Relaxed structures: Ia-3 Pr2O3(110) on F-43m GaP(110)

1 cell of Pr2O3(110) on 4 of GaP(110), with [1-11] along [1-1-1]; the film is strained by −3.1% and −3.1% in the plane and +3.7% along its normal. The learned potential PET-MAD placed the film on the substrate, for up to three pairs of terminations. DFT then relaxed up to 6 Å on each side of the interface, with the rest of the substrate held and the rest of the film rigid, and the same atoms of each slab alone.

The interface (40 Ga, 60 O, 40 P and 40 Pr atoms), relaxed in r2SCAN+rVV10:
180
Lattice="7.6854 5.4344 0 -7.6854 5.4344 0 0 0 51.84" pbc="T T F"
P -0.006 1.202 6.775
P -3.849 6.637 6.775
P -0.006 6.637 6.775
P 3.837 6.637 6.775
Ga -1.927 2.338 7.375
Ga 1.916 2.338 7.375
Ga -1.927 7.773 7.375
Ga 1.915 7.773 7.375
Ga -0.001 0.001 8.824
Ga -3.843 5.435 8.824
Ga -0.001 5.435 8.824
Ga 3.842 5.435 8.824
P -5.766 4.078 8.91
P -1.923 4.078 8.91
P 1.919 4.078 8.91
P 5.762 4.078 8.91
P -0.001 1.336 10.802
Ga -1.92 2.704 10.839
Ga 1.922 2.704 10.839
P -3.843 6.77 10.802
P -0.001 6.77 10.802
P 3.842 6.77 10.802
Ga -1.92 8.138 10.839
Ga 1.922 8.138 10.839
Ga 0 0 12.738
P -5.764 4.076 12.738
P -1.921 4.076 12.738
P 1.921 4.076 12.738
P 5.764 4.076 12.738
Ga -3.843 5.434 12.738
Ga 0 5.434 12.738
Ga 3.843 5.434 12.738
P 0 1.359 14.659
Ga -1.921 2.717 14.659
Ga 1.921 2.717 14.659
P -3.843 6.793 14.659
P 0 6.793 14.659
P 3.843 6.793 14.659
Ga -1.921 8.152 14.659
Ga 1.921 8.152 14.659
Ga 0 0 16.58
P -5.764 4.076 16.58
P -1.921 4.076 16.58
P 1.921 4.076 16.58
P 5.764 4.076 16.58
Ga -3.843 5.434 16.58
Ga 0 5.434 16.58
Ga 3.843 5.434 16.58
P 0 1.359 18.502
Ga -1.921 2.717 18.502
Ga 1.921 2.717 18.502
P -3.843 6.793 18.502
P 0 6.793 18.502
P 3.843 6.793 18.502
Ga -1.921 8.152 18.502
Ga 1.921 8.152 18.502
P -5.765 4.09 20.393
P -1.917 4.075 20.403
P 1.923 4.075 20.404
Ga -0.008 5.438 20.444
Ga 3.847 5.431 20.427
Ga 7.681 5.434 20.439
P -1.924 9.503 20.409
Ga -3.832 5.441 20.46
Ga -1.898 2.704 22.294
Ga 1.949 2.664 22.27
P 3.836 6.817 22.335
Ga 1.894 8.135 22.264
P 0.015 1.332 22.394
P -0.026 6.788 22.397
Ga -1.941 8.193 22.35
P -3.819 6.744 22.461
P 1.965 3.992 24.169
Ga 0.063 5.25 24.221
Ga 3.795 5.388 24.204
P 1.885 9.354 24.224
P -1.865 3.958 24.255
P 5.719 4.085 24.277
Ga -3.858 5.117 24.289
Ga 0.013 10.711 24.275
O 3.687 6.277 25.922
O 0.061 0.739 26.023
O 0.134 5.896 26.012
O -3.917 5.743 26.105
Pr 2.121 1.978 26.171
Pr -1.916 7.221 26.152
Pr -1.958 1.844 26.299
Pr 1.695 7.607 26.578
O 4.026 2.899 27.024
O -0.337 8.546 26.976
O -1.959 3.432 27.946
O 1.472 3.066 28.069
Pr 3.648 4.787 28.066
O 2.082 9.212 28.238
Pr -0.053 4.865 28.254
O 5.597 6.022 28.322
Pr -0.005 10.288 28.296
Pr -3.655 4.946 28.539
O -1.784 6.39 28.544
O 1.858 6.235 28.591
Pr -1.763 2.17 30.08
O 3.896 3.884 30.221
O -0.22 8.853 30.194
O 0.251 0.862 30.268
Pr 1.879 7.869 30.343
Pr 1.856 2.53 30.368
O -4.203 6.288 30.434
O -3.689 3.42 30.475
O -0.2 3.889 30.474
Pr -2.162 7.598 30.571
O 1.861 6.254 32.083
Pr -0.208 10.39 32.109
O 5.551 6.509 32.158
O -1.857 6.03 32.343
Pr -3.905 4.885 32.395
Pr 3.78 4.887 32.392
O 1.727 9.183 32.449
O 2.011 3.265 32.627
Pr 0.085 4.824 32.682
O -1.991 8.958 32.703
Pr 2 7.617 34.169
O 0.063 0.475 34.31
O -3.62 3.471 34.327
O -4.082 6.35 34.299
Pr -1.997 1.794 34.442
Pr -2.012 7.362 34.457
O -0.36 3.472 34.574
O 3.639 5.913 34.586
O 0.099 6.375 34.603
Pr 1.7 2.159 34.731
Pr -4.043 4.787 36.232
O -1.986 8.966 36.201
O 1.703 8.69 36.283
O 1.995 3.754 36.442
Pr -0.06 4.898 36.507
Pr -0.061 10.323 36.507
O -2.123 6.028 36.575
O 5.861 6.516 36.729
Pr 3.921 4.986 36.783
O -5.823 6.246 36.81
Pr -1.824 7.623 38.283
O -0.229 3.411 38.404
O -3.765 3.856 38.428
O 0.232 6.309 38.443
Pr 1.879 2.418 38.554
Pr 1.87 7.981 38.573
O 3.956 3.423 38.712
O 3.496 6.301 38.688
O -0.189 9.307 38.707
Pr -2.123 2.157 38.843
O -5.841 6.228 40.338
Pr -0.216 4.98 40.38
O -2.13 6.522 40.418
O 5.836 6.024 40.619
O 1.721 3.748 40.673
Pr -3.891 4.875 40.658
Pr 3.759 4.923 40.65
O 2.019 8.674 40.916
Pr 0.096 10.228 40.911
O -1.971 3.507 40.951
Pr 2.022 2.194 42.421
O 4.052 3.494 42.565
O 0.09 5.923 42.618
O 3.593 6.32 42.637
Pr -1.941 7.317 42.713
Pr -2.024 1.941 42.786
O 0.098 0.919 42.88
O -3.985 5.915 42.863
O -0.289 8.987 42.987
Pr 1.761 7.671 43.184
O -2.091 3.627 44.396
O 1.649 3.223 44.475
Pr 3.564 4.774 44.507
Pr -0.027 4.879 44.706
Pr -0.033 10.467 44.72
O -5.664 4.024 44.805
O 5.594 5.78 44.796
O -1.857 6.538 44.916
Pr -3.648 5.087 44.99
O 1.847 6.167 44.972

The strained slab of Ia-3 Pr2O3(110) alone (60 O and 40 Pr atoms), relaxed in r2SCAN+rVV10:
100
Lattice="7.6854 5.4344 0 -7.6854 5.4344 0 0 0 33.6" pbc="T T F"
Pr 2.119 2.043 7.415
O 4.037 3.306 7.515
O -0.014 5.753 7.494
O 3.627 6.487 7.463
O 0.083 0.997 7.692
Pr -2.001 1.856 7.719
Pr -1.987 7.092 7.66
O -4.128 5.871 7.833
Pr 1.576 7.433 7.91
O -0.421 8.684 7.92
Pr 3.624 4.766 9.225
O -1.99 3.441 9.315
O 1.72 3.152 9.378
Pr -0.009 10.261 9.511
Pr -0.066 4.79 9.621
O 5.58 5.995 9.624
O 2.016 9.069 9.56
Pr -3.752 4.859 9.942
O 1.809 6.186 9.891
O -1.837 6.415 9.868
Pr -1.774 2.078 11.426
O 3.92 3.844 11.5
O -0.243 8.79 11.502
O 0.265 0.8 11.559
Pr 1.873 2.491 11.684
Pr 1.847 7.799 11.67
O -3.714 3.311 11.849
O -0.208 3.783 11.832
O -4.215 6.235 11.808
Pr -2.172 7.57 11.944
O 1.866 6.185 13.412
Pr -0.203 10.321 13.438
O 5.557 6.44 13.487
Pr -3.899 4.816 13.724
Pr 3.785 4.818 13.722
O -1.851 5.961 13.672
O 1.733 9.114 13.779
O 2.017 3.196 13.956
Pr 0.09 4.755 14.011
O -1.985 8.889 14.032
Pr 2.005 7.548 15.498
O 0.069 0.406 15.64
O -4.077 6.281 15.628
O -3.615 3.402 15.656
Pr -1.991 1.725 15.771
Pr -2.006 7.293 15.786
O -0.354 3.403 15.903
O 3.645 5.844 15.915
O 0.105 6.306 15.932
Pr 1.705 2.09 16.06
O -1.98 8.897 17.53
Pr -4.037 4.718 17.561
O 1.708 8.621 17.613
O 2 3.685 17.771
Pr -0.055 4.829 17.836
Pr -0.056 10.254 17.836
O -2.118 5.959 17.904
Pr 3.926 4.917 18.113
O -5.818 6.177 18.14
O 5.866 6.447 18.058
Pr -1.818 7.554 19.613
O -0.223 3.342 19.734
O -3.759 3.787 19.758
O 0.237 6.239 19.773
Pr 1.885 2.349 19.883
Pr 1.876 7.912 19.902
O 3.961 3.354 20.041
O 3.501 6.232 20.017
O -0.184 9.238 20.036
Pr -2.118 2.088 20.172
Pr -0.21 4.911 21.709
O -5.836 6.159 21.667
O -2.124 6.453 21.747
O 5.841 5.955 21.948
O 1.727 3.68 22.002
Pr -3.885 4.806 21.988
Pr 3.765 4.854 21.979
O 2.025 8.604 22.245
Pr 0.102 10.159 22.24
O -1.966 3.438 22.28
Pr 2.027 2.125 23.75
O 4.058 3.425 23.894
O 0.095 5.854 23.947
O 3.599 6.251 23.966
Pr -1.935 7.248 24.042
Pr -2.019 1.872 24.116
O 0.104 0.85 24.21
O -3.98 5.846 24.192
O -0.284 8.918 24.316
Pr 1.766 7.602 24.514
O -2.086 3.558 25.726
O 1.655 3.154 25.805
Pr 3.57 4.705 25.837
Pr -0.022 4.81 26.035
Pr -0.027 10.398 26.049
O 5.599 5.711 26.125
O 2.027 9.389 26.134
O -1.852 6.469 26.245
Pr -3.642 5.018 26.32
O 1.852 6.098 26.302

The interface (40 Ga, 60 O, 40 P and 40 Pr atoms), relaxed in r2SCAN+rVV10:
180
Lattice="7.6854 5.4344 0 -7.6854 5.4344 0 0 0 51.84" pbc="T T F"
P -0.006 1.202 6.678
P -3.849 6.637 6.678
P -0.006 6.637 6.678
P 3.837 6.637 6.678
Ga -1.927 2.338 7.278
Ga 1.916 2.338 7.278
Ga -1.927 7.773 7.278
Ga 1.915 7.773 7.278
Ga -0.001 0.001 8.728
Ga -3.843 5.435 8.728
Ga -0.001 5.435 8.728
Ga 3.842 5.435 8.728
P -5.766 4.078 8.814
P -1.923 4.078 8.814
P 1.919 4.078 8.814
P 5.762 4.078 8.814
P -0.001 1.336 10.705
Ga -1.92 2.704 10.742
Ga 1.922 2.704 10.742
P -3.843 6.77 10.705
P -0.001 6.77 10.705
P 3.842 6.77 10.705
Ga -1.92 8.138 10.742
Ga 1.922 8.138 10.742
Ga 0 0 12.641
P -5.764 4.076 12.641
P -1.921 4.076 12.641
P 1.921 4.076 12.641
P 5.764 4.076 12.641
Ga -3.843 5.434 12.641
Ga 0 5.434 12.641
Ga 3.843 5.434 12.641
P 0 1.359 14.562
Ga -1.921 2.717 14.562
Ga 1.921 2.717 14.562
P -3.843 6.793 14.562
P 0 6.793 14.562
P 3.843 6.793 14.562
Ga -1.921 8.152 14.562
Ga 1.921 8.152 14.562
Ga 0 0 16.484
P -5.764 4.076 16.484
P -1.921 4.076 16.484
P 1.921 4.076 16.484
P 5.764 4.076 16.484
Ga -3.843 5.434 16.484
Ga 0 5.434 16.484
Ga 3.843 5.434 16.484
P 0 1.359 18.405
Ga -1.921 2.717 18.405
Ga 1.921 2.717 18.405
P -3.843 6.793 18.405
P 0 6.793 18.405
P 3.843 6.793 18.405
Ga -1.921 8.152 18.405
Ga 1.921 8.152 18.405
P -5.761 4.08 20.301
P -1.924 4.084 20.301
P 1.916 4.064 20.331
Ga -7.671 5.44 20.338
Ga 3.84 5.396 20.28
P -1.906 9.498 20.33
Ga -0.006 5.447 20.364
Ga -3.836 5.455 20.365
Ga -1.9 2.696 22.18
Ga 1.953 2.693 22.249
P 3.811 6.83 22.166
Ga 1.858 8.178 22.22
P 0.023 1.364 22.262
P -3.811 6.766 22.346
Ga -1.904 8.159 22.273
P -0.014 6.745 22.364
Ga 3.842 5.1 23.665
P 1.894 9.438 24.145
P -1.959 3.818 24.176
P 5.806 4.118 24.222
Ga -0.084 5.117 24.175
Ga -3.826 5.201 24.193
Ga -7.603 5.423 24.187
P 1.953 3.974 24.268
O 0.158 0.853 25.872
O -3.78 5.97 25.919
O -0.151 5.735 25.971
Pr 1.73 7.233 26.102
Pr -1.951 1.784 26.436
Pr -1.908 7.43 26.369
Pr 2.149 1.974 26.626
O 3.69 8.119 26.741
O 4.033 3.264 26.948
O 0.107 8.396 27.064
Pr -3.64 4.555 28.02
O -1.554 3.209 28.172
O 5.624 5.77 28.245
O 2.02 6.219 28.248
Pr 0.008 4.973 28.328
O -5.567 5.823 28.44
Pr 0.036 10.239 28.394
O 1.566 3.242 28.539
O -2.031 6.239 28.486
Pr 3.635 4.571 28.726
O 0.018 8.682 30.142
Pr -2.068 1.94 30.157
O -3.963 3.527 30.17
Pr 1.95 1.827 30.435
O 4.003 2.973 30.402
Pr 1.942 7.32 30.389
O -0.128 0.711 30.501
O 0.19 5.66 30.626
Pr -1.722 7.201 30.694
O 3.868 5.977 30.789
Pr 0.182 9.978 32.2
O -1.759 2.876 32.344
O 1.776 3.321 32.321
O -5.449 5.858 32.359
Pr -3.81 4.186 32.489
Pr 3.884 4.314 32.47
O -2.185 5.866 32.604
O 1.816 8.294 32.623
O -1.725 8.744 32.628
Pr -0.118 4.575 32.759
Pr 1.797 1.776 34.25
O 3.866 5.912 34.224
O -0.129 0.223 34.299
Pr -1.901 1.845 34.533
O 0.148 6.136 34.484
Pr -1.9 7.281 34.536
O 3.732 2.984 34.59
O 0.015 3.208 34.844
O -3.669 3.467 34.768
Pr 2.09 7.343 34.823
Pr 4.005 4.549 36.309
O -2.077 5.817 36.44
O -5.617 6.257 36.451
O -1.615 8.696 36.468
Pr -0.007 4.804 36.598
Pr 0.008 10.373 36.583
O 2.104 5.792 36.744
O 5.644 6.254 36.727
O 1.645 8.695 36.715
Pr -3.981 4.573 36.871
O 0.019 3.2 38.342
O 3.708 3.476 38.424
Pr -2.038 7.379 38.373
Pr 1.944 1.843 38.648
O -3.686 2.979 38.583
Pr 1.944 7.269 38.648
O -0.119 6.139 38.716
O 0.181 0.216 38.87
Pr -1.76 1.746 38.924
O -3.818 5.921 38.951
Pr 0.179 4.528 40.474
O 2.234 5.845 40.585
O -1.744 8.325 40.585
O 1.794 8.753 40.576
Pr 3.855 4.19 40.742
Pr -3.805 4.339 40.74
O 1.796 2.811 40.905
O -1.737 3.29 40.899
O 5.506 5.849 40.857
Pr -0.126 10.014 40.977
Pr 1.837 7.196 42.516
O -0.086 5.644 42.601
O -3.799 5.9 42.574
Pr -1.894 7.282 42.788
O 0.133 0.617 42.85
Pr -1.926 1.83 42.902
O -3.95 3.045 42.878
O 3.995 3.51 43.067
O 0.05 8.631 43.123
Pr 2.066 1.907 43.195
O -1.547 3.399 44.532
Pr -3.559 4.633 44.59
O 2.186 6.235 44.655
O 5.674 5.611 44.772
Pr 0.045 10.148 44.799
O 1.729 3.361 44.944
Pr 0.03 4.978 44.853
O -1.965 6.349 44.928
O -5.634 5.565 44.969
Pr 3.646 4.605 45.096

The strained slab of Ia-3 Pr2O3(110) alone (60 O and 40 Pr atoms), relaxed in r2SCAN+rVV10:
100
Lattice="7.6854 5.4344 0 -7.6854 5.4344 0 0 0 33.6" pbc="T T F"
O -3.754 5.917 7.328
O -0.096 5.607 7.393
Pr 1.681 7.11 7.419
O 0.175 0.899 7.524
O 3.712 8.166 7.579
Pr -1.902 1.714 7.714
Pr -1.912 7.217 7.659
Pr 2.211 1.846 7.88
O 4.097 3.414 7.892
O 0.115 8.507 8.027
Pr -3.656 4.469 9.156
O -1.616 3.16 9.427
O 5.603 5.771 9.464
O 2.052 6.222 9.47
Pr 0.061 10.258 9.54
Pr 0.018 4.85 9.595
O -5.512 5.781 9.718
O -2.022 6.196 9.727
O 1.654 3.199 9.766
Pr 3.67 4.494 9.892
O 0.033 8.633 11.331
Pr -2.081 1.888 11.409
O -3.97 3.453 11.409
O 4.032 2.935 11.596
O -0.116 0.677 11.715
Pr 1.973 1.775 11.669
Pr 1.947 7.274 11.651
O 0.204 5.619 11.877
Pr -1.7 7.163 11.922
O 3.869 5.897 11.982
Pr 0.189 9.939 13.425
O 1.783 3.282 13.546
O -1.752 2.837 13.57
O -5.441 5.819 13.585
Pr -3.803 4.147 13.714
Pr 3.892 4.275 13.696
O -2.177 5.827 13.829
O 1.823 8.255 13.848
O -1.717 8.704 13.854
Pr -0.111 4.535 13.985
O 3.873 5.873 15.449
O -0.122 0.183 15.525
Pr 1.804 1.737 15.476
O 0.155 6.097 15.709
Pr -1.893 1.805 15.759
O 3.74 2.945 15.816
Pr -1.892 7.242 15.761
O -3.662 3.427 15.994
Pr 2.097 7.303 16.049
O 0.022 3.169 16.069
Pr 4.012 4.51 17.535
O -2.07 5.777 17.666
O -5.61 6.218 17.677
O -1.608 8.656 17.693
Pr 0 4.765 17.823
Pr 0.016 10.334 17.808
O 1.653 8.656 17.94
O 2.111 5.752 17.969
O 5.651 6.215 17.953
Pr -3.974 4.534 18.097
O 0.026 3.161 19.567
O 3.715 3.437 19.65
Pr -2.031 7.34 19.599
O -3.678 2.939 19.808
Pr 1.951 1.804 19.873
O -0.111 6.099 19.941
Pr 1.952 7.229 19.873
O 0.188 0.176 20.096
Pr -1.752 1.706 20.15
O -3.811 5.882 20.177
Pr 0.186 4.489 21.7
O 2.241 5.806 21.81
O -1.736 8.285 21.811
O 1.801 8.714 21.802
Pr 3.862 4.15 21.968
Pr -3.798 4.3 21.966
O 1.804 2.772 22.131
O -1.73 3.251 22.124
O 5.513 5.809 22.083
Pr -0.119 9.975 22.202
Pr 1.844 7.157 23.742
O -0.079 5.604 23.827
O -3.792 5.861 23.799
Pr -1.887 7.242 24.014
O 0.14 0.578 24.076
Pr -1.919 1.79 24.128
O -3.943 3.006 24.104
O 4.002 3.471 24.293
O 0.057 8.592 24.349
Pr 2.073 1.867 24.421
O -1.54 3.36 25.757
Pr -3.552 4.593 25.815
O 2.193 6.196 25.881
O 5.681 5.572 25.998
Pr 0.052 10.108 26.024
Pr 0.037 4.939 26.079
O 1.736 3.322 26.169
O -5.627 5.526 26.195
O -1.958 6.31 26.154
Pr 3.653 4.566 26.322
